Relaxed structures from a DFT study of randomly placed interstitial C atoms in NiSi (Pnma); 3.1 per 100 lattice sites, begun on the site that a learned potential chose

They can include metastable forms, forms that only their symmetry keeps from distorting, and reference structures, such as a clean host or a free molecule. Many lattices were held, and may come from another functional. Learned potentials proposed many of the starting structures, and made any amorphous part.

A periodic cell (6 C, 96 Ni and 96 Si atoms), relaxed in PBEsol with the lattice free:
198
Lattice="-0.0117 6.7385 -11.1853 -10.2714 -6.748 -5.6089 -10.2465 6.7344 5.5796" pbc="T T T"
Ni -10.345 -0.731 -15.184
Si -12.006 0.828 -14.511
Si -13.751 2.49 -13.556
Si -8.599 2.516 -13.573
Ni -10.249 0.853 -13.02
Ni -15.36 4.043 -12.976
Ni -10.174 4.073 -12.975
Ni -5.112 4.232 -12.893
Ni -12.813 0.804 -12.304
Ni -7.671 0.813 -12.326
Ni -12.804 4.118 -12.232
Ni -7.643 4.177 -12.226
Si -11.205 -0.849 -11.755
Si -11.211 2.458 -11.666
Si -6.069 2.49 -11.703
Si -16.341 5.58 -11.698
Si -11.132 5.584 -11.679
Si -6.078 5.915 -11.666
Si -9.41 -2.432 -10.765
Si -14.486 0.804 -10.756
Si -9.348 0.836 -10.804
Si -14.491 4.159 -10.684
Si -9.316 4.161 -10.682
Si -4.27 4.193 -10.679
Ni -12.901 -0.878 -10.25
Ni -7.756 -0.817 -10.192
Ni -7.745 2.488 -10.166
Ni -7.759 5.891 -10.155
Ni -12.893 2.481 -10.132
Ni -18.059 5.694 -10.124
Ni -12.874 5.697 -10.104
Ni -2.644 5.704 -10.059
Ni -15.441 6.015 -9.597
Ni -10.406 -4.197 -9.464
Ni -10.331 -0.795 -9.514
Ni -10.322 2.452 -9.472
Ni -5.203 2.481 -9.472
Ni -10.317 5.904 -9.487
Ni -5.183 5.952 -9.486
Ni -15.435 2.458 -9.443
Si -11.921 -2.493 -8.922
Si -11.944 0.786 -8.919
Si -6.791 0.838 -8.879
Si -11.88 4.128 -8.864
Si -17.031 4.152 -8.902
Si -6.778 4.203 -8.928
Si -17.112 7.574 -8.941
Si -11.972 7.582 -8.898
Si -6.789 7.575 -8.898
Si -1.614 4.148 -8.85
Si -13.801 -0.905 -8.09
Si -8.634 -0.79 -7.986
Si -8.635 2.503 -7.956
Si -18.942 5.875 -8.005
Si -13.784 5.904 -8.012
Si -8.642 5.889 -7.953
Si -8.619 9.192 -7.997
Si -13.832 9.266 -7.982
Si -13.757 2.479 -7.853
Si -3.524 2.501 -7.928
Si -3.51 5.833 -7.917
Ni -15.357 4.242 -7.459
Ni -10.226 -2.403 -7.395
Ni -15.385 0.727 -7.448
Ni -10.235 0.799 -7.371
Ni -10.195 4.193 -7.384
Ni -5.121 4.172 -7.392
Ni -15.372 7.562 -7.438
Ni -10.251 7.59 -7.4
Ni -5.087 7.575 -7.373
Ni -10.21 10.8 -7.365
Ni -5.115 0.807 -7.331
Ni -12.818 0.617 -6.795
Ni -12.785 4.326 -6.761
Ni -12.83 -2.439 -6.689
Ni -7.693 0.856 -6.653
Ni -7.67 4.19 -6.703
Ni -2.512 4.157 -6.656
Ni -17.931 4.268 -6.737
Ni -12.818 7.571 -6.721
Ni -7.663 7.558 -6.692
Ni -7.681 10.821 -6.675
Ni -7.732 -2.356 -6.579
Ni -12.845 10.891 -6.649
Si -16.398 2.489 -6.243
Si -6.068 5.869 -6.155
Si -11.191 -3.957 -6.114
Si -11.122 2.507 -6.142
Si -6.086 2.514 -6.091
Si -16.318 5.881 -6.144
Si -11.191 5.896 -6.137
Si -11.216 9.201 -6.059
Si -11.18 12.38 -6.134
Si -11.194 -0.814 -6.013
Si -6.058 9.186 -6.044
Si -6.114 -0.718 -5.941
Ni -13.103 2.448 -5.285
Si -14.552 0.725 -5.225
Si -9.354 4.185 -5.169
Si -4.227 4.176 -5.195
Si -14.512 4.259 -5.241
Si -14.485 7.577 -5.203
Si -9.349 7.558 -5.176
Si -14.507 -2.497 -5.123
Si -9.409 -2.463 -5.065
Si -9.37 0.873 -5.114
Si -4.213 0.875 -5.094
Ni -18.359 2.495 -5.076
Si -9.365 10.896 -5.111
C -15.097 2.501 -4.859
Ni -12.881 5.884 -4.591
Ni -7.754 5.869 -4.629
Ni -12.895 9.243 -4.56
Ni -12.898 -4.017 -4.496
Ni -7.767 -3.981 -4.523
Ni -12.896 -0.786 -4.487
Ni -7.802 -0.804 -4.469
Ni -7.766 2.535 -4.546
Ni -2.627 2.539 -4.526
Ni -7.752 9.218 -4.539
Ni -10.311 -4.322 -3.966
Ni -5.216 5.835 -3.958
Ni -5.198 2.565 -3.868
Ni -15.431 5.906 -3.936
Ni -10.316 5.872 -3.936
Ni -15.49 -0.846 -3.828
Ni -10.353 -0.764 -3.799
Ni -5.206 -0.778 -3.788
Ni -10.283 2.553 -3.808
Ni -10.294 9.207 -3.849
C -12.306 2.557 -3.556
C -17.529 2.617 -3.391
Si -6.822 0.887 -3.264
Si -6.803 4.216 -3.296
Si -6.788 7.523 -3.333
Si -11.899 7.574 -3.306
Si -11.86 -2.497 -3.245
Si -6.733 -2.48 -3.241
Si -1.731 0.877 -3.183
Si -11.881 4.331 -3.209
Si -17.022 4.406 -3.176
Si -17.123 0.796 -2.956
Si -11.935 0.803 -3.021
Ni -15.601 2.55 -3.005
Si -8.59 5.908 -2.445
Si -13.693 5.976 -2.407
Si -13.758 -0.985 -2.326
Si -8.616 -0.869 -2.278
Si -3.518 -0.867 -2.295
Si -8.603 2.588 -2.285
Si -3.527 2.623 -2.339
Si -8.614 9.232 -2.299
Si -18.985 2.578 -2.238
Si -13.604 2.566 -2.145
Ni -5.121 4.247 -1.751
Ni -10.15 4.398 -1.751
Ni -10.219 7.531 -1.756
Ni -10.204 10.916 -1.769
Ni -10.067 0.847 -1.747
Ni -5.157 0.883 -1.744
Ni -15.302 4.579 -1.673
Ni -15.284 0.57 -1.642
C -3.131 0.886 -1.6
C -18.533 0.738 -1.541
C -13.283 0.748 -1.522
Ni -7.62 0.865 -1.053
Ni -7.642 4.288 -1.058
Ni -7.666 7.48 -1.126
Ni -12.776 7.602 -1.059
Ni -12.784 4.349 -0.998
Si -16.271 2.814 -0.656
Si -6.069 2.573 -0.492
Si -11.116 2.843 -0.501
Si -11.161 9.237 -0.475
Si -6.074 5.906 -0.434
Si -11.197 5.953 -0.396
Ni -1.807 0.843 -0.12
Ni -17.091 0.861 -0.086
Ni -11.808 0.841 -0.042
Si -19.345 0.844 0.332
Si -14.111 0.801 0.345
Si -9.33 0.836 0.441
Si -4.037 0.847 0.386
Si -14.515 4.281 0.515
Si -9.291 4.267 0.514
Si -9.392 7.466 0.481
Ni -7.753 2.52 1.011
Ni -12.911 2.717 1.076
Ni -12.89 5.928 1.111
Ni -7.735 5.952 1.144
Ni -15.422 2.36 1.519
Ni -10.328 2.514 1.686
Ni -5.159 2.465 1.676
Ni -10.352 5.881 1.826
Si -6.764 4.167 2.294
Si -11.914 4.238 2.375
Si -8.662 5.771 3.311
Ni -10.247 7.616 3.834

A periodic cell (6 C, 96 Ni and 96 Si atoms), relaxed in PBEsol with the lattice free:
198
Lattice="0.0023 0.0083 -11.1008 -10.1732 -10.2453 0.0095 -10.1642 10.236 -0.0053" pbc="T T T"
Si -14.097 0.785 -10.76
Si -9.157 -2.678 -10.663
Si -4.254 -2.445 -10.658
Si -4.158 0.977 -10.697
Si -14.173 4.184 -10.685
Si -9.269 4.433 -10.677
Si -14.372 -5.987 -10.615
Si -9.21 -5.951 -10.596
Si -14.349 -2.563 -10.574
Si -19.394 0.846 -10.59
Si -9.347 0.755 -10.62
Si -9.247 7.744 -10.611
Ni -12.732 -7.627 -10.077
Ni -7.771 2.602 -10.085
Ni -7.677 6.031 -10.061
Ni -7.634 -7.664 -10.019
Ni -12.783 -4.295 -10.011
Ni -7.589 -4.333 -10.008
Ni -12.707 -1.013 -9.963
Ni -17.82 -0.853 -10.05
Ni -7.663 -0.877 -10.037
Ni -2.639 -0.795 -10.015
Ni -12.784 6.201 -9.926
Ni -5.116 -4.313 -9.676
Ni -12.831 2.544 -9.719
Ni -10.296 2.724 -9.594
Ni -5.167 -0.613 -9.453
Ni -15.266 2.277 -9.474
Ni -10.176 -7.654 -9.366
Ni -15.302 -4.274 -9.358
Ni -10.166 -1.12 -9.414
Ni -15.253 -0.784 -9.419
Ni -5.188 2.572 -9.376
Ni -10.258 6.067 -9.353
Ni -10.16 -4.285 -9.32
Ni -10.218 9.438 -9.327
Si -11.781 -5.965 -8.776
Si -6.474 -6.027 -8.781
Si -6.516 -2.578 -8.82
Si -16.855 -2.537 -8.814
Si -16.894 0.819 -8.803
Si -11.638 0.758 -8.777
Si -6.815 0.91 -8.799
Si -1.617 0.934 -8.803
Si -11.808 4.324 -8.79
Si -6.732 4.306 -8.84
Si -11.776 -2.663 -8.723
Si -11.787 7.827 -8.732
Ni -4.285 -2.561 -8.219
Ni -9.422 0.853 -8.211
Ni -14.396 4.196 -8.212
Si -8.476 -4.306 -7.851
Si -3.479 2.609 -7.875
Si -8.558 2.82 -7.891
Si -8.514 -7.677 -7.84
Si -13.63 -4.284 -7.796
Si -8.459 -1.09 -7.841
Si -13.606 -0.917 -7.841
Si -18.687 -0.84 -7.829
Si -3.439 -0.561 -7.812
Si -8.571 6.028 -7.841
Si -13.552 2.251 -7.66
Si -13.251 5.971 -7.635
Ni -10.107 -9.329 -7.262
Ni -10.096 -5.986 -7.253
Ni -15.209 -2.582 -7.274
Ni -15.206 0.785 -7.25
Ni -5.088 0.914 -7.274
Ni -5.064 4.281 -7.287
Ni -10.072 -2.644 -7.223
Ni -10.142 4.316 -7.233
Ni -10.097 7.763 -7.247
C -15.749 4.298 -6.78
C -5.539 -2.625 -6.71
Ni -12.658 -5.989 -6.564
Ni -7.609 -5.986 -6.604
Ni -17.748 -2.552 -6.591
C -10.552 0.807 -6.583
Ni -7.562 0.848 -6.587
Ni -17.735 0.859 -6.605
Ni -7.599 4.352 -6.567
Ni -7.569 -2.654 -6.548
Ni -12.673 -2.562 -6.545
Ni -2.412 -2.427 -6.532
Ni -12.608 0.644 -6.483
Ni -2.463 1.004 -6.536
Ni -12.567 4.144 -6.504
Si -6.021 -0.822 -6.055
Si -16.133 2.524 -6.081
Si -11.1 -4.297 -5.994
Si -11.014 -0.972 -5.956
Si -16.179 -0.887 -6.029
Si -0.904 -0.757 -6.014
Si -11.024 2.55 -5.965
Si -6.053 2.599 -6.042
Si -11.062 6.037 -5.999
Si -5.993 5.985 -6.041
Si -11.037 -7.646 -5.925
Si -6.028 -4.299 -5.941
Si -14.377 -5.969 -5.061
Si -9.261 -5.936 -5.061
Si -14.397 -2.545 -5.065
Si -4.239 -2.541 -5.13
Si -19.422 0.804 -5.089
Si -4.201 0.906 -5.068
Si -14.356 4.235 -5.123
Si -9.246 7.685 -5.064
Si -9.236 -2.585 -5.021
Si -14.343 0.779 -5.045
Si -9.277 0.839 -5.016
Si -9.275 4.309 -5.005
Ni -2.684 -0.879 -4.578
Ni -7.676 -4.307 -4.453
Ni -12.831 -4.186 -4.538
Ni -17.849 -0.854 -4.507
Ni -7.702 -0.834 -4.513
Ni -17.81 2.531 -4.54
Ni -12.768 2.512 -4.499
Ni -7.74 2.572 -4.528
Ni -2.654 2.611 -4.517
Ni -12.831 5.988 -4.546
Ni -7.672 6.004 -4.515
C -9.674 -7.687 -4.362
Ni -12.746 -0.92 -4.443
Ni -5.178 -0.826 -3.863
Ni -15.34 2.529 -3.907
Ni -15.328 -4.256 -3.819
Ni -10.176 -4.273 -3.8
Ni -5.155 -4.281 -3.836
Ni -15.323 -0.874 -3.808
Ni -10.212 -0.922 -3.769
Ni -5.164 2.584 -3.828
Ni -10.267 6.041 -3.8
Ni -10.197 9.376 -3.836
Ni -10.284 2.584 -3.723
Si -6.738 -6.029 -3.282
Si -16.886 -2.553 -3.255
Si -6.717 -2.546 -3.294
Si -1.689 0.625 -3.295
Si -16.929 0.841 -3.298
Si -6.744 0.882 -3.267
Si -6.727 4.286 -3.291
Si -11.846 7.706 -3.279
Si -11.856 -5.718 -3.247
Si -11.799 -2.605 -3.213
Si -11.819 0.803 -3.195
Si -11.851 4.309 -3.228
Ni -11.008 -7.684 -2.853
Si -8.754 -7.705 -2.39
Si -13.691 2.546 -2.425
Si -13.671 -4.266 -2.266
Si -8.467 -4.316 -2.252
Si -18.674 -0.852 -2.285
Si -13.633 -0.887 -2.289
Si -8.476 -0.914 -2.288
Si -3.515 -0.809 -2.308
Si -8.485 2.594 -2.303
Si -3.459 2.609 -2.344
Si -13.655 5.985 -2.306
Si -8.512 6.081 -2.326
Ni -10.067 -2.692 -1.767
Ni -5.047 -2.548 -1.766
Ni -10.032 0.681 -1.795
Ni -15.289 0.824 -1.785
Ni -5.038 0.914 -1.78
Ni -15.262 4.183 -1.762
Ni -10.056 4.484 -1.809
Ni -10.134 7.799 -1.761
Ni -15.214 -2.541 -1.707
Ni -5.05 4.282 -1.736
Ni -10.116 -9.567 -1.632
Ni -10.103 -5.813 -1.629
C -13.263 0.904 -1.594
C -13.218 4.211 -1.622
Ni -7.57 -6.108 -1.085
Ni -7.504 -2.587 -1.069
Ni -2.561 -2.516 -1.069
Ni -17.761 0.906 -1.09
Ni -2.476 0.941 -1.101
Ni -7.579 4.35 -1.083
Ni -12.67 -5.991 -1.041
Ni -12.7 -2.579 -1.034
Ni -17.727 -2.54 -1.027
Ni -7.609 0.859 -1.034
Si -10.61 2.583 -0.823
Si -6.036 -4.323 -0.612
Si -11.004 -7.669 -0.462
Si -11.019 -1.115 -0.47
Si -16.187 -0.836 -0.499
Si -6.009 -0.791 -0.531
Si -16.135 2.495 -0.475
Si -6.063 2.587 -0.505
Si -5.984 5.991 -0.482
Si -11.097 6.228 -0.465
Si -11.11 -4.245 -0.397
Si -0.975 -0.86 -0.401
Ni -11.876 0.932 -0.161
Ni -11.927 4.185 -0.133

A periodic cell (6 C, 96 Ni and 96 Si atoms), relaxed in PBEsol with the lattice free:
198
Lattice="5.0867 -0.005 -11.1558 10.2336 6.7559 5.6081 5.131 -13.5456 0.0142" pbc="T T T"
Si 6.067 -2.559 -10.679
Ni 7.629 -0.882 -10.102
Ni 7.616 -7.567 -9.998
Ni 7.608 -4.27 -10.041
Ni 10.162 -4.259 -9.368
Ni 5.061 -0.902 -9.383
Ni 10.238 -11.065 -9.334
Ni 10.197 -7.616 -9.349
Si 8.611 -9.345 -8.866
Si 8.607 -5.926 -8.763
Si 8.581 -2.56 -8.822
Si 8.562 0.821 -8.843
Si 13.969 -9.28 -8.708
Si 11.825 -0.949 -7.974
Si 11.865 -4.197 -7.871
Si 6.784 -0.855 -7.858
Si 11.891 -11.011 -7.802
Si 6.811 -7.627 -7.833
Si 11.845 -7.596 -7.816
Si 6.783 -4.247 -7.795
Si 11.899 2.307 -7.716
Ni 10.291 -9.326 -7.319
Ni 10.292 -5.9 -7.26
Ni 15.361 -5.825 -7.272
Ni 10.251 -2.577 -7.292
Ni 10.243 0.77 -7.278
Ni 5.225 -2.502 -7.23
Ni 5.197 0.801 -7.239
C 14.808 -9.232 -6.827
Ni 12.848 0.522 -6.655
Ni 7.731 -9.326 -6.625
Ni 12.786 -9.287 -6.597
Ni 7.759 -5.937 -6.558
Ni 12.802 -5.855 -6.601
Ni 7.709 -2.555 -6.591
Ni 12.829 -2.515 -6.58
Ni 7.755 0.865 -6.612
Ni 12.901 4.42 -6.642
C 14.946 -2.548 -6.316
Si 9.322 -7.638 -6.056
Si 14.364 -7.504 -6.067
Si 9.382 2.547 -6.075
Si 9.315 -11.005 -6.049
Si 9.307 -4.231 -5.996
Si 9.296 -0.911 -6.028
Si 14.46 5.948 -6.006
Si 14.403 -4.268 -5.9
Si 14.47 -0.823 -5.87
Si 14.275 2.546 -5.915
Si 4.288 -0.731 -5.79
Ni 12.09 2.489 -5.348
Si 11.044 4.412 -5.285
Si 6.023 -9.29 -5.121
Si 11.134 -9.294 -5.089
Si 6.063 -5.977 -5.078
Si 11.123 -5.912 -5.054
Si 16.277 -5.885 -5.093
Si 5.995 -2.579 -5.064
Si 11.09 0.564 -5.079
Si 6.091 0.912 -5.062
Si 11.134 -2.568 -5.046
Si 16.265 0.811 -5
Si 16.279 -2.597 -4.893
Ni 7.634 2.563 -4.551
Ni 7.588 -10.909 -4.544
Ni 7.633 -7.664 -4.506
Ni 12.719 -7.589 -4.525
Ni 17.861 -7.578 -4.508
Ni 7.605 -4.244 -4.5
Ni 7.662 -0.883 -4.5
Ni 2.416 -0.719 -4.457
Ni 17.898 -4.386 -4.36
Ni 12.708 -4.257 -4.428
Ni 12.733 -0.901 -4.407
C 5.656 -0.826 -4.285
Ni 15.266 -7.566 -3.88
C 13.438 2.494 -3.889
Ni 10.081 2.562 -3.904
Ni 10.212 -10.966 -3.843
Ni 5.082 -7.636 -3.814
Ni 10.175 -7.629 -3.836
Ni 5.099 -4.311 -3.839
Ni 10.17 -4.246 -3.79
Ni 15.412 2.539 -3.761
Ni 15.299 -4.315 -3.693
Ni 10.117 -0.93 -3.738
Ni 15.314 -0.858 -3.699
Si 3.418 -2.805 -3.408
Si 13.678 -9.287 -3.286
Si 8.56 -5.952 -3.285
Si 8.576 0.859 -3.322
Si 8.549 -12.435 -3.244
Si 8.601 -9.306 -3.22
Si 13.689 -5.955 -3.217
Si 8.566 -2.587 -3.241
Si 13.697 -2.583 -3.17
Si 13.763 0.762 -3.175
Si 18.875 -6.012 -3.121
Si 13.713 4.253 -3.122
Ni 4.21 -0.871 -2.798
Si 11.898 2.497 -2.585
Si 6.499 -0.872 -2.392
Si 6.746 -10.968 -2.262
Si 6.758 -7.645 -2.286
Si 11.854 -7.643 -2.314
Si 16.947 -7.548 -2.345
Si 6.777 -4.271 -2.275
Si 1.642 -0.855 -2.307
Si 6.768 2.559 -2.317
Si 17.018 -4.294 -2.21
Si 11.851 -4.24 -2.227
Si 11.816 -0.878 -2.231
C 12.204 4.232 -1.88
Ni 10.261 -5.953 -1.813
Ni 10.248 0.943 -1.802
Ni 10.21 4.181 -1.76
Ni 5.207 -9.298 -1.651
Ni 10.274 -9.335 -1.696
Ni 15.401 -5.993 -1.671
Ni 5.188 -5.941 -1.7
Ni 5.155 -2.771 -1.671
Ni 10.238 -2.573 -1.694
Ni 15.41 -2.558 -1.686
Ni 15.464 0.764 -1.691
Ni 5.167 1.037 -1.67
Ni 7.677 0.765 -1.168
Ni 12.894 -5.984 -1.079
Ni 2.611 -2.558 -1.102
Ni 7.684 -2.499 -1.092
Ni 12.79 0.869 -1.108
Ni 7.733 -9.297 -0.994
Ni 12.832 -9.291 -1.023
Ni 7.711 -5.975 -1.048
Ni 12.819 -2.54 -0.969
Ni 2.633 0.837 -1.049
Ni 17.975 -5.967 -0.941
Si 9.302 -0.815 -0.575
Si 9.313 -7.605 -0.48
Si 9.266 -4.277 -0.532
Si 14.458 -4.263 -0.493
Si 4.237 -0.867 -0.481
Si 14.429 -0.856 -0.457
Si 9.212 2.544 -0.459
Si 9.302 -10.974 -0.371
Si 14.463 -7.678 -0.44
Si 4.24 -7.546 -0.382
Si 4.16 -4.319 -0.404
Si 14.484 2.324 -0.434
Ni 13.327 4.177 -0.302
Si 11.202 -5.956 0.313
Si 6.073 0.839 0.444
Si 11.045 0.888 0.366
Si 6.038 -9.312 0.55
Si 11.119 -9.295 0.497
Si 6.073 -5.965 0.538
Si 16.253 -5.924 0.549
Si 6.012 -2.598 0.47
Si 11.207 4.171 0.469
Si 6.139 -12.717 0.552
Si 11.115 -2.585 0.557
Ni 7.602 -4.276 1.027
Ni 12.781 -4.325 0.967
Ni 7.592 -0.851 0.962
Ni 12.716 -0.701 0.973
Ni 12.78 -7.62 1.081
Ni 12.7 2.236 1.11
Ni 7.678 -10.894 1.192
Ni 7.67 -7.709 1.151
Ni 7.603 2.603 1.166
Ni 10.172 -4.478 1.595
Ni 10.123 -0.734 1.576
Ni 10.188 -7.385 1.671
Ni 5.067 -0.872 1.696
Ni 5.071 2.359 1.74
Ni 15.312 -7.68 1.767
Ni 15.308 -4.202 1.773
Ni 10.132 2.537 1.766
Si 13.767 -2.518 2.149
Si 8.48 -2.553 2.193
Si 8.539 -5.933 2.344
Si 13.812 -5.914 2.324
Si 8.579 0.814 2.316
Si 13.738 0.747 2.432
Si 8.602 4.259 2.382
Ni 11.181 -9.282 2.817
Ni 10.452 -2.601 3.046
Si 11.934 -4.326 3.141
Si 11.814 -0.75 3.16
Si 11.941 -7.307 3.285
Si 11.847 2.468 3.305
C 12.412 -2.519 3.43
Ni 15.487 -5.946 3.895
Ni 10.307 4.187 3.91
Ni 10.254 0.843 3.963
Ni 12.933 -5.805 4.598
Ni 12.813 0.777 4.602
Ni 13.159 -2.625 5.144
Si 14.588 -4.339 5.245
